Relaxed point defects in HgZn7Mg24O32 (Pm-3m)

Each is one defect in a periodic cell, named by the atoms that it adds and removes. Nearby atoms may have rearranged, and its site needn't be the most stable one. Unless it was free, the lattice is the bulk crystal's, which may come from another functional.

Zn in place of one O atom (Hg2Mg48O63Zn15, charge +1, atomic moments summing to 0.8 μB), loosely relaxed in r2SCAN:
128
Lattice="8.5039 8.5039 0 8.5039 0 -8.5039 0 8.5039 -8.5039" pbc="T T T"
O 10.645 10.628 -14.885
O 12.741 12.792 -14.859
Mg 14.874 12.784 -14.876
O 14.879 14.885 -14.877
Mg 16.965 14.873 -14.841
O 8.495 8.502 -14.749
Mg 10.644 8.499 -14.691
Mg 12.73 10.772 -14.742
O 8.49 6.35 -12.754
O 6.336 8.504 -12.76
Zn 8.467 8.505 -12.759
O 8.498 10.655 -12.761
O 10.624 12.763 -12.75
Zn 12.744 12.757 -12.757
O 14.855 12.757 -12.758
Zn 16.979 12.757 -12.757
O 12.738 14.862 -12.787
Mg 14.882 14.888 -12.78
Mg 10.617 6.356 -12.731
O 10.644 8.498 -12.707
Zn 12.771 8.498 -12.665
Mg 10.607 10.637 -12.722
Mg 14.872 10.639 -12.73
O 12.739 10.655 -12.722
O 4.157 8.488 -10.77
O 8.465 8.499 -10.779
Mg 12.806 14.744 -10.767
O 8.489 4.258 -10.662
Mg 10.616 4.279 -10.654
Mg 8.479 6.349 -10.662
Mg 6.309 8.502 -10.663
Mg 8.484 10.645 -10.674
O 12.737 12.725 -10.653
O 8.503 12.756 -10.659
O 6.342 6.375 -10.635
O 10.614 6.385 -10.625
Mg 10.658 8.494 -10.648
O 12.77 8.502 -10.636
Mg 14.903 8.506 -10.595
O 6.349 10.626 -10.624
O 10.61 10.604 -10.624
Mg 12.762 10.621 -10.621
O 14.877 10.639 -10.63
Mg 16.963 10.674 -10.641
Mg 10.615 12.698 -10.644
Mg 14.88 12.735 -10.627
O 10.654 14.918 -10.595
Zn 3.14 7.798 -9.213
O 8.496 2.266 -8.508
Mg 10.642 2.321 -8.511
O 6.335 4.25 -8.507
Zn 8.467 4.253 -8.505
O 10.647 4.304 -8.511
Zn 12.771 4.342 -8.513
O 4.159 6.237 -8.522
O 8.467 6.231 -8.511
Mg 6.309 6.346 -8.508
Mg 10.659 6.363 -8.515
O 12.771 6.374 -8.508
Mg 14.903 6.415 -8.505
Hg 0.794 8.497 -8.512
O 6.249 8.497 -8.515
Hg 8.527 8.489 -8.521
O 10.799 8.497 -8.51
Zn 12.834 8.502 -8.508
O 14.861 8.502 -8.509
Mg 10.66 10.611 -8.508
O 12.771 10.632 -8.507
Mg 14.909 10.595 -8.502
Mg 6.399 10.739 -8.527
O 4.239 10.809 -8.504
O 8.469 10.755 -8.508
O 10.626 12.623 -8.5
Zn 8.428 12.722 -8.513
Zn 12.765 12.681 -8.504
O 6.345 12.777 -8.506
O 8.457 14.705 -8.492
Mg 10.45 14.501 -8.355
Zn 4.488 8.975 -8.029
O 6.379 2.128 -6.38
Mg 8.49 2.135 -6.373
O 4.233 4.239 -6.369
Mg 6.365 4.239 -6.38
O 8.499 4.25 -6.355
Mg 10.609 4.287 -6.372
Mg 4.23 6.344 -6.356
Mg 8.487 6.337 -6.365
O 2.104 6.353 -6.363
O 6.351 6.387 -6.384
O 10.612 6.385 -6.405
Mg 12.765 6.389 -6.389
Mg 10.66 8.501 -6.399
O 12.772 8.502 -6.378
Mg 14.908 8.509 -6.417
O 6.337 10.622 -6.388
O 10.614 10.614 -6.395
Mg 12.773 10.62 -6.389
Mg 8.486 10.655 -6.355
O 8.495 12.748 -6.353
Mg 6.399 8.484 -6.269
O 8.47 8.502 -6.254
Mg 10.623 12.689 -6.327
O 4.238 8.507 -6.196
O 10.63 8.509 -4.387
O 4.232 2.138 -4.266
Mg 6.364 2.127 -4.268
Zn 8.479 4.249 -4.258
O 2.118 4.251 -4.255
Zn 4.252 4.254 -4.253
O 6.359 4.251 -4.256
O 8.505 6.352 -4.255
Mg 10.617 6.365 -4.311
Zn 8.426 8.497 -4.289
Zn 12.764 8.507 -4.327
O 8.494 10.657 -4.263
Mg 10.622 10.683 -4.32
O 4.235 6.36 -4.246
Mg 6.357 6.363 -4.237
O 6.344 8.505 -4.232
Mg 10.444 8.656 -2.51
O 8.455 8.518 -2.308
O 2.101 2.144 -2.154
Mg 4.227 2.15 -2.162
O 4.235 4.259 -2.146
Mg 6.356 4.269 -2.144
Mg 4.258 6.378 -2.126
O 6.376 6.375 -2.132
Mg 8.473 6.366 -2.141
